Relaxed crystal structures

Co2In2Si3 (R-3m), relaxed in r2SCAN:
{"group": "R-3m", "cell": {"a": 3.843, "c": 26.307}, "sites": [["Co", "6c", 0, 0, 0.3065], ["In", "6c", 0, 0, 0.2053], ["Si", "3a", 0, 0, 0], ["Si", "6c", 0, 0, 0.3942]]}

Co2In2Si3 (P-3m1), relaxed in r2SCAN:
{"group": "P-3m1", "cell": {"a": 3.804, "c": 99.038}, "sites": [["Si", "1a", 0, 0, 0], ["Si", "2c", 0, 0, 0.0466], ["Si", "2c", 0, 0, 0.0931], ["Si", "2c", 0, 0, 0.1397], ["Si", "2c", 0, 0, 0.1864], ["Si", "2c", 0, 0, 0.2335], ["Co", "2d", "1/3", "2/3", 0.0073], ["Co", "2d", "1/3", "2/3", 0.0539], ["Co", "2d", "1/3", "2/3", 0.1005], ["Co", "2d", "1/3", "2/3", 0.147], ["Co", "2d", "1/3", "2/3", 0.1935], ["Co", "2d", "1/3", "2/3", 0.2398], ["Co", "2d", "1/3", "2/3", 0.9608], ["Co", "2d", "1/3", "2/3", 0.9142], ["Co", "2d", "1/3", "2/3", 0.8676], ["Co", "2d", "1/3", "2/3", 0.8211], ["Co", "2d", "1/3", "2/3", 0.7746], ["Si", "2d", "1/3", "2/3", 0.9835], ["Si", "2d", "1/3", "2/3", 0.0301], ["Si", "2d", "1/3", "2/3", 0.0766], ["Si", "2d", "1/3", "2/3", 0.1232], ["Si", "2d", "1/3", "2/3", 0.1698], ["Si", "2d", "1/3", "2/3", 0.2164], ["Si", "2d", "1/3", "2/3", 0.9369], ["Si", "2d", "1/3", "2/3", 0.8903], ["Si", "2d", "1/3", "2/3", 0.8438], ["Si", "2d", "1/3", "2/3", 0.7972], ["Si", "2d", "1/3", "2/3", 0.7507], ["In", "2d", "1/3", "2/3", 0.2679], ["In", "2d", "1/3", "2/3", 0.7092], ["In", "2d", "1/3", "2/3", 0.3138], ["In", "2c", 0, 0, 0.3356], ["In", "2d", "1/3", "2/3", 0.6425], ["In", "2d", "1/3", "2/3", 0.3794], ["In", "2c", 0, 0, 0.4012], ["In", "2d", "1/3", "2/3", 0.5767], ["In", "2d", "1/3", "2/3", 0.4452], ["In", "2c", 0, 0, 0.4671], ["In", "2d", "1/3", "2/3", 0.5109]]}

Co2In2Si3 (P3), relaxed in r2SCAN:
{"group": "P3", "cell": {"a": 6.404, "c": 32.276}, "sites": [["Si", "1c", "2/3", "1/3", 0.031], ["Co", "3d", 0.356, 0.4037, 0.0545], ["Si", "3d", 0.964, 0.254, 0.0766], ["Co", "1c", "2/3", "1/3", 0.1021], ["Si", "1b", "1/3", "2/3", 0.1018], ["Co", "3d", 0.0195, 0.7635, 0.1302], ["Si", "3d", 0.6267, 0.5685, 0.1558], ["Co", "1b", "1/3", "2/3", 0.1716], ["Si", "1a", 0, 0, 0.1852], ["Co", "3d", 0.6839, 0.0557, 0.2068], ["Si", "3d", 0.3088, 0.9585, 0.2328], ["Si", "3d", 0.6708, 0.012, 0.2792], ["Co", "3d", 0.328, 0.9912, 0.3032], ["Si", "1a", 0, 0, 0.3287], ["Si", "1b", "1/3", "2/3", 0.3297], ["Si", "1c", "2/3", "1/3", 0.328], ["Si", "3d", 0.3326, -0.0006, 0.3748], ["Co", "1a", 0, 0, 0.4002], ["Co", "1b", "1/3", "2/3", 0.4005], ["Co", "1c", "2/3", "1/3", 0.3995], ["Si", "3d", 0.6666, 0, 0.4249], ["Si", "1a", 0, 0, 0.4706], ["Si", "1b", "1/3", "2/3", 0.471], ["Si", "1c", "2/3", "1/3", 0.4704], ["Co", "3d", 0.6676, 0.0014, 0.4971], ["Si", "3d", 0.3336, 0.0018, 0.5165], ["In", "1c", "2/3", "1/3", 0.6371], ["In", "3d", 0.3257, 0.3695, 0.5797], ["In", "1a", 0, 0, 0.643], ["In", "3d", 0.3635, -0.0283, 0.7043], ["In", "1b", "1/3", "2/3", 0.8364], ["In", "3d", 0.982, 0.7066, 0.7757], ["In", "1c", "2/3", "1/3", 0.8383], ["In", "3d", -0.0101, 0.2768, 0.9011], ["In", "1a", 0, 0, 1.0084], ["In", "3d", 0.4088, 0.4284, 0.9713]]}

Co2In2Si3 (P63/mmc), relaxed in r2SCAN:
{"group": "P6_3/mmc", "cell": {"a": 8.311, "c": 7.082}, "sites": [["Co", "2d", "1/3", "2/3", 0.75], ["Co", "6h", 0.1364, 0.2728, 0.25], ["In", "2a", 0, 0, 0], ["In", "6h", 0.4672, 0.9344, 0.25], ["Si", "12k", 0.1874, 0.3748, 0.928]]}

Co2In2Si3 (P4/nmm), relaxed in r2SCAN:
{"group": "P4/nmm", "origin": 2, "cell": {"a": 3.812, "c": 77.162}, "sites": [["Co", "2c", 0.25, 0.25, 0.0169], ["Co", "2c", 0.25, 0.25, 0.085], ["Co", "2c", 0.25, 0.25, 0.1542], ["Co", "2c", 0.25, 0.25, 0.1902], ["Co", "2c", 0.25, 0.25, 0.2262], ["Co", "2c", 0.25, 0.25, 0.7731], ["Co", "2c", 0.25, 0.25, 0.8096], ["Co", "2c", 0.25, 0.25, 0.8458], ["Co", "2c", 0.25, 0.25, 0.8806], ["Co", "2c", 0.25, 0.25, 0.9491], ["In", "2c", 0.25, 0.25, 0.2757], ["In", "2c", 0.25, 0.25, 0.3248], ["In", "2c", 0.25, 0.25, 0.3707], ["In", "2c", 0.25, 0.25, 0.4177], ["In", "2c", 0.25, 0.25, 0.465], ["In", "2c", 0.25, 0.25, 0.5116], ["In", "2c", 0.25, 0.25, 0.5582], ["In", "2c", 0.25, 0.25, 0.6059], ["In", "2c", 0.25, 0.25, 0.652], ["In", "2c", 0.25, 0.25, 0.6989], ["Si", "2a", 0.75, 0.25, 0], ["Si", "4f", 0.75, 0.25, 0.0339], ["Si", "4f", 0.75, 0.25, 0.0677], ["Si", "4f", 0.75, 0.25, 0.1016], ["Si", "4f", 0.75, 0.25, 0.135], ["Si", "4f", 0.75, 0.25, 0.172], ["Si", "4f", 0.75, 0.25, 0.2088], ["Si", "4f", 0.75, 0.25, 0.2461]]}

Co2In2Si3 (P-3m1), relaxed in r2SCAN:
{"group": "P-3m1", "cell": {"a": 3.793, "c": 100.161}, "sites": [["Si", "1a", 0, 0, 0], ["Co", "2d", "1/3", "2/3", 0.0081], ["Si", "2d", "1/3", "2/3", 0.9835], ["Co", "2c", 0, 0, 0.0242], ["Si", "2d", "1/3", "2/3", 0.0327], ["Co", "2d", "1/3", "2/3", 0.9595], ["Si", "2c", 0, 0, 0.0502], ["Co", "2d", "1/3", "2/3", 0.0562], ["Si", "2d", "1/3", "2/3", 0.9346], ["Si", "2d", "1/3", "2/3", 0.0801], ["Co", "2d", "1/3", "2/3", 0.9125], ["Si", "2c", 0, 0, 0.0952], ["Si", "2d", "1/3", "2/3", 0.8895], ["Co", "2c", 0, 0, 0.1181], ["Si", "2d", "1/3", "2/3", 0.1256], ["Si", "2c", 0, 0, 0.141], ["Co", "2d", "1/3", "2/3", 0.1485], ["Si", "2d", "1/3", "2/3", 0.844], ["Si", "2d", "1/3", "2/3", 0.1715], ["Co", "2d", "1/3", "2/3", 0.8211], ["Si", "2c", 0, 0, 0.1864], ["Si", "2d", "1/3", "2/3", 0.7981], ["Co", "2c", 0, 0, 0.2094], ["Si", "2d", "1/3", "2/3", 0.2173], ["Si", "2c", 0, 0, 0.2317], ["Co", "2d", "1/3", "2/3", 0.2404], ["Si", "2d", "1/3", "2/3", 0.7516], ["Co", "2c", 0, 0, 0.2542], ["In", "2d", "1/3", "2/3", 0.2698], ["In", "2d", "1/3", "2/3", 0.7077], ["In", "2d", "1/3", "2/3", 0.315], ["In", "2c", 0, 0, 0.3371], ["In", "2d", "1/3", "2/3", 0.6413], ["In", "2d", "1/3", "2/3", 0.3806], ["In", "2c", 0, 0, 0.4022], ["In", "2d", "1/3", "2/3", 0.576], ["In", "2d", "1/3", "2/3", 0.4457], ["In", "2c", 0, 0, 0.4674], ["In", "2d", "1/3", "2/3", 0.5108]]}

Co2In2Si3 (P-3m1), relaxed in r2SCAN:
{"group": "P-3m1", "cell": {"a": 3.792, "c": 90.95}, "sites": [["Si", "2d", "1/3", "2/3", 0.0086], ["Co", "2d", "1/3", "2/3", 0.9833], ["Si", "2c", 0, 0, 0.025], ["Si", "2d", "1/3", "2/3", 0.9579], ["Co", "2c", 0, 0, 0.0502], ["Si", "2d", "1/3", "2/3", 0.0585], ["Si", "2c", 0, 0, 0.0755], ["Co", "2d", "1/3", "2/3", 0.0838], ["Si", "2d", "1/3", "2/3", 0.908], ["Si", "2d", "1/3", "2/3", 0.1091], ["Co", "2d", "1/3", "2/3", 0.8827], ["Si", "2c", 0, 0, 0.1256], ["Si", "2d", "1/3", "2/3", 0.8575], ["Co", "2c", 0, 0, 0.151], ["Si", "2d", "1/3", "2/3", 0.1592], ["Si", "2c", 0, 0, 0.1753], ["Co", "2d", "1/3", "2/3", 0.1853], ["Si", "2d", "1/3", "2/3", 0.8077], ["Co", "2c", 0, 0, 0.202], ["Si", "2d", "1/3", "2/3", 0.2113], ["Co", "2d", "1/3", "2/3", 0.7805], ["Si", "2c", 0, 0, 0.2288], ["Co", "2d", "1/3", "2/3", 0.2368], ["Si", "2d", "1/3", "2/3", 0.7513], ["Co", "2c", 0, 0, 0.2535], ["In", "2d", "1/3", "2/3", 0.2715], ["In", "2d", "1/3", "2/3", 0.7038], ["In", "2c", 0, 0, 0.3204], ["In", "2d", "1/3", "2/3", 0.3443], ["In", "2d", "1/3", "2/3", 0.6316], ["In", "2c", 0, 0, 0.3923], ["In", "2d", "1/3", "2/3", 0.4163], ["In", "2d", "1/3", "2/3", 0.5597], ["In", "2c", 0, 0, 0.4641], ["In", "2d", "1/3", "2/3", 0.4881]]}

Co2In2Si3 (R-3m), relaxed in r2SCAN:
{"group": "R-3m", "cell": {"a": 3.778, "c": 165.177}, "sites": [["Si", "6c", 0, 0, 0.6714], ["Co", "6c", 0, 0, 0.3426], ["Si", "6c", 0, 0, 0.0138], ["Si", "6c", 0, 0, 0.3565], ["Co", "6c", 0, 0, 0.0277], ["Si", "6c", 0, 0, 0.699], ["Si", "6c", 0, 0, 0.0416], ["Co", "6c", 0, 0, 0.713], ["Si", "6c", 0, 0, 0.3842], ["Si", "6c", 0, 0, 0.7264], ["Co", "6c", 0, 0, 0.3986], ["Si", "6c", 0, 0, 0.0691], ["Co", "6c", 0, 0, 0.7406], ["Si", "6c", 0, 0, 0.4136], ["Co", "6c", 0, 0, 0.0829], ["In", "6c", 0, 0, 0.7595], ["In", "6c", 0, 0, 0.4399], ["In", "6c", 0, 0, 0.12], ["In", "6c", 0, 0, 0.7999], ["In", "6c", 0, 0, 0.48], ["In", "6c", 0, 0, 0.16]]}

Co2In2Si3 (R-3m), relaxed in r2SCAN:
{"group": "R-3m", "cell": {"a": 3.784, "c": 219.507}, "sites": [["Si", "6c", 0, 0, 0.3369], ["Co", "6c", 0, 0, 0.6736], ["Si", "6c", 0, 0, 0.0104], ["Si", "6c", 0, 0, 0.6841], ["Co", "6c", 0, 0, 0.0208], ["Si", "6c", 0, 0, 0.3576], ["Si", "6c", 0, 0, 0.0313], ["Co", "6c", 0, 0, 0.3681], ["Si", "6c", 0, 0, 0.7049], ["Si", "6c", 0, 0, 0.3785], ["Co", "6c", 0, 0, 0.7154], ["Si", "6c", 0, 0, 0.0522], ["Si", "6c", 0, 0, 0.7255], ["Co", "6c", 0, 0, 0.063], ["Si", "6c", 0, 0, 0.3993], ["Co", "6c", 0, 0, 0.7365], ["Si", "6c", 0, 0, 0.0737], ["Co", "6c", 0, 0, 0.4102], ["Si", "6c", 0, 0, 0.7485], ["Co", "6c", 0, 0, 0.0839], ["In", "6c", 0, 0, 0.4247], ["In", "6c", 0, 0, 0.7683], ["In", "6c", 0, 0, 0.1117], ["In", "6c", 0, 0, 0.455], ["In", "6c", 0, 0, 0.7984], ["In", "6c", 0, 0, 0.1417], ["In", "6c", 0, 0, 0.485], ["In", "6c", 0, 0, 0.8284]]}

Co2In2Si3 (P-3m1), relaxed in r2SCAN:
{"group": "P-3m1", "cell": {"a": 3.795, "c": 54.393}, "sites": [["Si", "2d", "1/3", "2/3", 0.0143], ["Co", "2d", "1/3", "2/3", 0.972], ["Si", "2c", 0, 0, 0.0417], ["Si", "2d", "1/3", "2/3", 0.9297], ["Co", "2c", 0, 0, 0.084], ["Si", "2d", "1/3", "2/3", 0.0979], ["Si", "2c", 0, 0, 0.126], ["Co", "2d", "1/3", "2/3", 0.1403], ["Si", "2d", "1/3", "2/3", 0.8461], ["Si", "2d", "1/3", "2/3", 0.1809], ["Co", "2d", "1/3", "2/3", 0.8023], ["Si", "2c", 0, 0, 0.209], ["Co", "2d", "1/3", "2/3", 0.2241], ["Si", "2d", "1/3", "2/3", 0.7575], ["Co", "2c", 0, 0, 0.2509], ["In", "2d", "1/3", "2/3", 0.2798], ["In", "2c", 0, 0, 0.3191], ["In", "2d", "1/3", "2/3", 0.6402], ["In", "2d", "1/3", "2/3", 0.3999], ["In", "2c", 0, 0, 0.4399], ["In", "2d", "1/3", "2/3", 0.5199]]}

Co2In2Si3 (P-3m1), no spin, relaxed in r2SCAN:
{"group": "P-3m1", "cell": {"a": 3.813, "c": 53.481}, "sites": [["Si", "2d", "1/3", "2/3", 0.0125], ["Co", "2d", "1/3", "2/3", 0.9705], ["Si", "2c", 0, 0, 0.043], ["Co", "2d", "1/3", "2/3", 0.0565], ["Si", "2d", "1/3", "2/3", 0.9265], ["Si", "2d", "1/3", "2/3", 0.0986], ["Co", "2d", "1/3", "2/3", 0.8844], ["Si", "2c", 0, 0, 0.1293], ["Co", "2d", "1/3", "2/3", 0.1424], ["Si", "2d", "1/3", "2/3", 0.8404], ["Si", "2d", "1/3", "2/3", 0.1849], ["Co", "2d", "1/3", "2/3", 0.7986], ["Si", "2c", 0, 0, 0.2162], ["Co", "2d", "1/3", "2/3", 0.228], ["Si", "2d", "1/3", "2/3", 0.7544], ["In", "2d", "1/3", "2/3", 0.2789], ["In", "2c", 0, 0, 0.3188], ["In", "2d", "1/3", "2/3", 0.6411], ["In", "2d", "1/3", "2/3", 0.3992], ["In", "2c", 0, 0, 0.4397], ["In", "2d", "1/3", "2/3", 0.5203]]}

Co2In2Si3 (P3m1), relaxed in r2SCAN:
{"group": "P3m1", "cell": {"a": 3.793, "c": 27.224}, "sites": [["Co", "1a", 0, 0, 0], ["Co", "1a", 0, 0, 0.1673], ["Co", "1b", "1/3", "2/3", 0.0527], ["Co", "1b", "1/3", "2/3", 0.394], ["Co", "1c", "2/3", "1/3", 0.2807], ["Co", "1c", "2/3", "1/3", 0.9461], ["In", "1a", 0, 0, 0.6469], ["In", "1a", 0, 0, 0.8877], ["In", "1b", "1/3", "2/3", 0.4892], ["In", "1b", "1/3", "2/3", 0.7271], ["In", "1c", "2/3", "1/3", 0.5664], ["In", "1c", "2/3", "1/3", 0.8085], ["Si", "1a", 0, 0, 0.0863], ["Si", "1a", 0, 0, 0.2522], ["Si", "1a", 0, 0, 0.4155], ["Si", "1b", "1/3", "2/3", 0.1403], ["Si", "1b", "1/3", "2/3", 0.3085], ["Si", "1b", "1/3", "2/3", 0.9628], ["Si", "1c", "2/3", "1/3", 0.0297], ["Si", "1c", "2/3", "1/3", 0.1966], ["Si", "1c", "2/3", "1/3", 0.3639]]}
